Relaxed structures from a DFT study of TiCl4 adsorbed on bare WC(0001), ending in W

They can include metastable forms and reference structures, such as a clean host or a free molecule. Learned potentials proposed many of the starting structures, and made any amorphous part.

A slab (C36Cl4TiW48), relaxed in r2SCAN+rVV10 with the first 36 atoms held:
89
Lattice="10.0706 0 0 -5.0353 8.7213 0 0 0 29" pbc="T T F"
W 0 0 5
W 5.035 0 5
W 2.518 1.454 5
W 7.553 1.454 5
W 0 2.907 5
W 5.035 2.907 5
W -2.518 4.361 5
W 2.518 4.361 5
W 0 5.814 5
W 5.035 5.814 5
W -2.518 7.268 5
W 2.518 7.268 5
C 1.679 0 6.416
C 6.714 0 6.416
C -0.839 1.454 6.416
C 4.196 1.454 6.416
C 1.679 2.907 6.416
C 6.714 2.907 6.416
C -0.839 4.361 6.416
C 4.196 4.361 6.416
C -3.357 5.814 6.416
C 1.679 5.814 6.416
C -0.839 7.268 6.416
C 4.196 7.268 6.416
W 0 0 7.833
W 5.035 0 7.833
W 2.518 1.454 7.833
W 7.553 1.454 7.833
W 0 2.907 7.833
W 5.035 2.907 7.833
W -2.518 4.361 7.833
W 2.518 4.361 7.833
W 0 5.814 7.833
W 5.035 5.814 7.833
W -2.518 7.268 7.833
W 2.518 7.268 7.833
C 1.673 0.013 9.249
C 6.708 5.803 9.249
C -0.83 7.269 9.25
C 6.714 0.003 9.254
C -0.838 1.456 9.254
C 4.198 1.456 9.256
C 1.679 2.907 9.256
C 6.714 2.909 9.256
C -0.837 4.36 9.256
C 4.198 4.359 9.254
C 1.679 5.812 9.254
C 4.193 7.269 9.252
W -2.518 7.269 10.629
W -0.004 0.011 10.67
W 5.04 0.005 10.674
W 2.517 1.464 10.677
W 7.555 1.458 10.671
W 0.003 2.909 10.679
W 5.038 2.906 10.679
W 2.52 4.357 10.671
W 7.552 4.352 10.677
W 0.004 5.811 10.673
W 5.031 5.805 10.67
W 2.515 7.268 10.669
C 6.708 0.01 12.104
C 1.654 0.055 12.078
C -0.831 1.449 12.112
C 4.19 1.446 12.128
C 1.691 2.892 12.125
C 6.725 2.921 12.125
C -0.847 4.366 12.129
C 4.203 4.363 12.113
C 1.673 5.802 12.103
C 6.688 5.755 12.077
C -0.814 7.267 12.09
C 4.186 7.267 12.104
W -2.572 7.266 13.286
W 7.561 1.456 13.449
W 2.505 7.267 13.44
W 5.057 0.008 13.495
W 0.004 2.915 13.466
W 5.039 2.898 13.466
W 2.526 4.359 13.451
W 0.022 5.805 13.496
W 5.008 5.84 13.497
W 5.008 8.695 13.498
W 2.533 1.446 13.551
W -2.503 4.368 13.553
Ti -2.51 7.273 15.681
Cl 0.002 7.269 15.701
Cl 5.08 7.263 15.794
Cl 2.513 0.932 16.118
Cl -2.511 4.891 16.115

A slab (C36Cl4TiW48), relaxed in rev-vdW-DF2 with the first 36 atoms held:
89
Lattice="10.1008 0 0 -5.0504 8.7475 0 0 0 29.087" pbc="T T F"
W 0 0 5.015
W 5.05 0 5.015
W 2.526 1.458 5.015
W 7.576 1.458 5.015
W 0 2.916 5.015
W 5.05 2.916 5.015
W -2.526 4.374 5.015
W 2.526 4.374 5.015
W 0 5.831 5.015
W 5.05 5.831 5.015
W -2.526 7.29 5.015
W 2.526 7.29 5.015
C 1.684 0 6.435
C 6.734 0 6.435
C -0.842 1.458 6.435
C 4.209 1.458 6.435
C 1.684 2.916 6.435
C 6.734 2.916 6.435
C -0.841 4.374 6.435
C 4.209 4.374 6.435
C -3.367 5.831 6.435
C 1.684 5.831 6.435
C -0.842 7.29 6.435
C 4.209 7.29 6.435
W 0 0 7.857
W 5.05 0 7.857
W 2.526 1.458 7.857
W 7.576 1.458 7.857
W 0 2.916 7.857
W 5.05 2.916 7.857
W -2.526 4.374 7.857
W 2.526 4.374 7.857
W 0 5.831 7.857
W 5.05 5.831 7.857
W -2.526 7.29 7.857
W 2.526 7.29 7.857
C 1.679 0.012 9.278
C 6.735 0.004 9.28
C -0.84 1.46 9.282
C 4.211 1.46 9.283
C 1.684 2.915 9.283
C 6.734 2.917 9.283
C -0.839 4.372 9.283
C 4.211 4.373 9.282
C 1.684 5.829 9.28
C 6.729 5.821 9.277
C -0.835 7.29 9.277
C 4.205 7.29 9.28
W -0.003 0.009 10.704
W 5.054 0.005 10.705
W 2.525 1.467 10.709
W 7.577 1.463 10.704
W 0.003 2.917 10.713
W 5.053 2.915 10.712
W 2.528 4.37 10.704
W 7.575 4.365 10.708
W 0.003 5.827 10.704
W 5.046 5.823 10.703
W -2.527 7.29 10.666
W 2.522 7.29 10.701
C 6.729 0.012 12.137
C 1.663 0.055 12.12
C -0.833 1.452 12.146
C 4.217 4.377 12.147
C 1.678 5.818 12.137
C 6.71 5.771 12.119
C -0.82 7.289 12.125
C 4.197 7.289 12.143
C 4.205 1.449 12.163
C 1.699 2.897 12.163
C 6.748 2.933 12.162
C -0.847 4.379 12.164
W -2.564 7.286 13.34
W 5.068 0.008 13.53
W 7.585 1.46 13.489
W 0.008 2.918 13.507
W 5.058 2.913 13.506
W 2.534 4.373 13.491
W 0.019 5.823 13.53
W 5.018 5.854 13.537
W 2.505 7.29 13.478
W 5.018 8.724 13.539
W 2.547 1.444 13.591
W -2.506 4.388 13.592
Ti -2.328 7.301 15.733
Cl 0.137 7.297 15.764
Cl 5.224 7.289 15.777
Cl 2.596 0.94 16.157
Cl -2.437 4.905 16.154

A slab (C36Cl4TiW48), relaxed in vdW-DF2 with the first 36 atoms held:
89
Lattice="10.3133 0 0 -5.1566 8.9315 0 0 0 29.6989" pbc="T T F"
W 0 0 5.12
W 5.156 0 5.12
W 2.579 1.489 5.12
W 7.735 1.489 5.12
W 0 2.977 5.12
W 5.156 2.977 5.12
W -2.579 4.466 5.12
W 2.579 4.466 5.12
W 0 5.954 5.12
W 5.156 5.954 5.12
W -2.579 7.443 5.12
W 2.579 7.443 5.12
C 1.719 0 6.571
C 6.876 0 6.571
C -0.859 1.489 6.571
C 4.297 1.489 6.571
C 1.719 2.977 6.571
C 6.876 2.977 6.571
C -0.859 4.466 6.571
C 4.297 4.466 6.571
C -3.438 5.954 6.571
C 1.72 5.954 6.571
C -0.859 7.443 6.571
C 4.297 7.443 6.571
W 0 0 8.022
W 5.156 0 8.022
W 2.579 1.489 8.022
W 7.735 1.489 8.022
W 0 2.977 8.022
W 5.156 2.977 8.022
W -2.579 4.466 8.022
W 2.579 4.466 8.022
W 0 5.954 8.022
W 5.156 5.954 8.022
W -2.579 7.443 8.022
W 2.579 7.443 8.022
C 6.875 0 9.472
C -0.859 1.49 9.471
C 4.298 1.487 9.471
C 1.719 2.975 9.471
C 6.879 2.983 9.474
C -0.862 4.468 9.477
C 4.299 4.468 9.473
C -3.438 5.954 9.485
C 1.717 5.955 9.472
C -0.861 7.443 9.482
C 4.299 7.442 9.474
C -3.436 8.928 9.475
W 5.158 0 10.924
W 2.579 1.481 10.919
W 7.737 1.495 10.915
W -0.003 2.978 10.918
W 5.161 2.981 10.914
W -2.58 4.473 10.941
W 2.579 4.463 10.912
W -0.001 5.953 10.928
W 5.158 5.954 10.93
W -2.578 7.44 10.939
W 2.577 7.442 10.918
W 5.155 8.931 10.921
C 6.88 0.001 12.379
C 4.303 1.488 12.377
C 9.453 1.487 12.376
C 1.719 2.97 12.374
C 6.887 2.996 12.387
C -0.871 4.466 12.405
C 4.292 4.456 12.373
C 1.718 5.948 12.378
C -0.842 7.442 12.421
C 4.298 7.442 12.388
C -3.45 8.925 12.387
C 6.855 5.952 12.452
W 5.141 2.954 13.747
W 2.565 4.441 13.75
W 0 0.021 13.772
W 5.197 0.064 13.79
W 2.572 1.505 13.769
W 7.741 1.481 13.753
W 0.006 2.968 13.763
W 0.052 5.902 13.782
W 5.077 5.947 13.825
W -2.607 7.46 13.818
W 2.588 7.462 13.756
W 7.727 4.418 13.867
Cl -0.74 7.457 15.683
Ti -3.684 6.529 16.221
Cl 4.434 5.727 16.422
Cl -2.495 4.518 16.534
Cl -3.64 8.296 17.65

A slab (C36Cl4TiW48), relaxed in rev-vdW-DF2 with the first 36 atoms held:
89
Lattice="10.1008 0 0 -5.0504 8.7475 0 0 0 29.087" pbc="T T F"
W 0 0 5.015
W 5.05 0 5.015
W 2.526 1.458 5.015
W 7.576 1.458 5.015
W 0 2.916 5.015
W 5.05 2.916 5.015
W -2.526 4.374 5.015
W 2.526 4.374 5.015
W 0 5.831 5.015
W 5.05 5.831 5.015
W -2.526 7.29 5.015
W 2.526 7.29 5.015
C 1.684 0 6.435
C 6.734 0 6.435
C -0.842 1.458 6.435
C 4.209 1.458 6.435
C 1.684 2.916 6.435
C 6.734 2.916 6.435
C -0.841 4.374 6.435
C 4.209 4.374 6.435
C -3.367 5.831 6.435
C 1.684 5.831 6.435
C -0.842 7.29 6.435
C 4.209 7.29 6.435
W 0 0 7.857
W 5.05 0 7.857
W 2.526 1.458 7.857
W 7.576 1.458 7.857
W 0 2.916 7.857
W 5.05 2.916 7.857
W -2.526 4.374 7.857
W 2.526 4.374 7.857
W 0 5.831 7.857
W 5.05 5.831 7.857
W -2.526 7.29 7.857
W 2.526 7.29 7.857
C 6.733 0.002 9.281
C -0.842 1.458 9.281
C 4.208 1.458 9.283
C 1.686 2.917 9.281
C 6.733 2.916 9.283
C -0.841 4.375 9.287
C 4.209 4.373 9.283
C -3.366 5.834 9.288
C 1.684 5.832 9.281
C -0.846 7.289 9.284
C 4.209 7.291 9.287
C -3.365 8.744 9.284
W 0.003 0.005 10.703
W 5.045 0.001 10.699
W 2.529 1.454 10.699
W 7.573 1.462 10.701
W 0.006 2.916 10.697
W 5.048 2.912 10.704
W -2.524 4.374 10.704
W 2.53 4.373 10.701
W 0.002 5.837 10.703
W 5.05 5.833 10.704
W -2.529 7.283 10.716
W 2.522 7.295 10.697
C 6.726 0.011 12.134
C 4.213 1.465 12.141
C 9.254 1.46 12.131
C 1.697 2.914 12.134
C 6.705 2.908 12.149
C 4.215 4.345 12.149
C -0.806 4.372 12.142
C 1.687 5.828 12.131
C 4.189 7.32 12.142
C 6.729 5.824 12.173
C -0.865 7.289 12.157
C -3.356 8.728 12.157
W 5.049 0.007 13.483
W 0.015 0.051 13.501
W 2.532 1.46 13.483
W 7.569 1.454 13.493
W 0.039 2.856 13.503
W 7.594 4.334 13.496
W 2.525 4.366 13.493
W 5.006 5.828 13.495
W 0.036 5.87 13.501
W 2.454 7.294 13.503
W 5.05 2.915 13.566
W -2.522 7.294 13.586
Cl -0.775 4.345 15.316
Cl 4.151 7.333 15.316
Ti 6.268 5.027 15.63
Cl -2.688 7.008 16.175
Cl 5.139 3.068 16.256

A slab (C36Cl4TiW48), relaxed in vdW-DF2 with the first 36 atoms held:
89
Lattice="10.3133 0 0 -5.1566 8.9315 0 0 0 29.6989" pbc="T T F"
W 0 0 5.12
W 5.156 0 5.12
W 2.579 1.489 5.12
W 7.735 1.489 5.12
W 0 2.977 5.12
W 5.156 2.977 5.12
W -2.579 4.466 5.12
W 2.579 4.466 5.12
W 0 5.954 5.12
W 5.156 5.954 5.12
W -2.579 7.443 5.12
W 2.579 7.443 5.12
C 1.719 0 6.571
C 6.876 0 6.571
C -0.859 1.489 6.571
C 4.297 1.489 6.571
C 1.719 2.977 6.571
C 6.876 2.977 6.571
C -0.859 4.466 6.571
C 4.297 4.466 6.571
C -3.438 5.954 6.571
C 1.72 5.954 6.571
C -0.859 7.443 6.571
C 4.297 7.443 6.571
W 0 0 8.022
W 5.156 0 8.022
W 2.579 1.489 8.022
W 7.735 1.489 8.022
W 0 2.977 8.022
W 5.156 2.977 8.022
W -2.579 4.466 8.022
W 2.579 4.466 8.022
W 0 5.954 8.022
W 5.156 5.954 8.022
W -2.579 7.443 8.022
W 2.579 7.443 8.022
C 6.876 0.002 9.473
C -0.859 1.489 9.473
C 4.297 1.489 9.475
C 1.721 2.978 9.473
C 6.875 2.978 9.477
C -0.859 4.467 9.482
C 4.298 4.466 9.477
C -3.437 5.957 9.484
C 1.719 5.955 9.473
C -0.864 7.442 9.478
C 4.298 7.444 9.482
C -3.436 8.927 9.478
W 0.003 0.003 10.923
W 5.152 0.001 10.915
W 2.582 1.485 10.916
W 7.734 1.492 10.919
W 0.006 2.978 10.916
W 5.155 2.974 10.925
W -2.578 4.466 10.927
W 2.582 4.466 10.919
W 0.001 5.959 10.923
W 5.156 5.955 10.927
W -2.583 7.435 10.939
W 2.576 7.449 10.916
C 6.867 0.009 12.379
C -0.857 1.49 12.377
C 4.301 1.494 12.383
C 1.731 2.974 12.379
C 6.849 2.972 12.398
C 4.306 4.441 12.398
C -0.825 4.465 12.399
C 6.868 5.941 12.434
C 1.719 5.957 12.377
C -0.881 7.441 12.406
C 4.279 7.472 12.399
C -3.429 8.912 12.406
W 5.155 0.013 13.753
W 0.018 0.061 13.776
W 2.59 1.494 13.754
W 7.724 1.484 13.761
W 0.047 2.907 13.777
W 5.152 2.969 13.831
W 7.747 4.419 13.783
W 2.58 4.454 13.761
W 5.11 5.942 13.783
W 0.043 6.001 13.776
W 2.494 7.448 13.777
W -2.568 7.461 13.863
Cl -0.761 4.422 15.68
Cl 4.21 7.506 15.68
Ti 6.409 5.149 15.983
Cl -2.746 7.152 16.57
Cl 5.289 3.207 16.727

A slab (C36W48), relaxed in vdW-DF2 with the first 36 atoms held:
84
Lattice="10.3133 0 0 -5.1566 8.9315 0 0 0 29.6989" pbc="T T F"
W 0 0 5.12
W 5.156 0 5.12
W 2.579 1.489 5.12
W 7.735 1.489 5.12
W 0 2.977 5.12
W 5.156 2.977 5.12
W -2.579 4.466 5.12
W 2.579 4.466 5.12
W 0 5.954 5.12
W 5.156 5.954 5.12
W -2.579 7.443 5.12
W 2.579 7.443 5.12
C 1.719 0 6.571
C 6.876 0 6.571
C -0.859 1.489 6.571
C 4.297 1.489 6.571
C 1.719 2.977 6.571
C 6.876 2.977 6.571
C -0.859 4.466 6.571
C 4.297 4.466 6.571
C -3.438 5.954 6.571
C 1.72 5.954 6.571
C -0.859 7.443 6.571
C 4.297 7.443 6.571
W 0 0 8.022
W 5.156 0 8.022
W 2.579 1.489 8.022
W 7.735 1.489 8.022
W 0 2.977 8.022
W 5.156 2.977 8.022
W -2.579 4.466 8.022
W 2.579 4.466 8.022
W 0 5.954 8.022
W 5.156 5.954 8.022
W -2.579 7.443 8.022
W 2.579 7.443 8.022
C 1.719 0.001 9.474
C 6.876 0 9.474
C -0.859 1.489 9.474
C 4.297 1.489 9.474
C 1.719 2.978 9.474
C 6.876 2.978 9.474
C -0.86 4.466 9.474
C 4.297 4.466 9.474
C -3.438 5.955 9.474
C 1.719 5.955 9.474
C -0.859 7.443 9.474
C 4.297 7.444 9.474
W 0 0 10.924
W 5.156 0 10.924
W 2.578 1.489 10.924
W 7.735 1.489 10.924
W 0 2.977 10.924
W 5.157 2.978 10.924
W -2.579 4.466 10.924
W 2.578 4.466 10.924
W 0 5.955 10.924
W 5.157 5.955 10.924
W -2.578 7.443 10.924
W 2.578 7.443 10.924
C 4.296 1.487 12.39
C 9.453 1.487 12.39
C 1.718 2.975 12.39
C 6.875 2.976 12.39
C -0.861 4.465 12.39
C 4.296 4.464 12.39
C 1.717 5.953 12.39
C 6.875 5.953 12.39
C -0.861 7.441 12.39
C 4.296 7.441 12.39
C -3.439 8.929 12.39
C 1.717 8.93 12.39
W 0 0.001 13.777
W 5.157 0 13.777
W 2.577 1.489 13.777
W 7.734 1.488 13.777
W -0.001 2.977 13.777
W 5.156 2.976 13.777
W 2.578 4.466 13.777
W 7.734 4.465 13.778
W 0 5.953 13.777
W 5.155 5.954 13.777
W -2.579 7.442 13.777
W 2.579 7.443 13.777
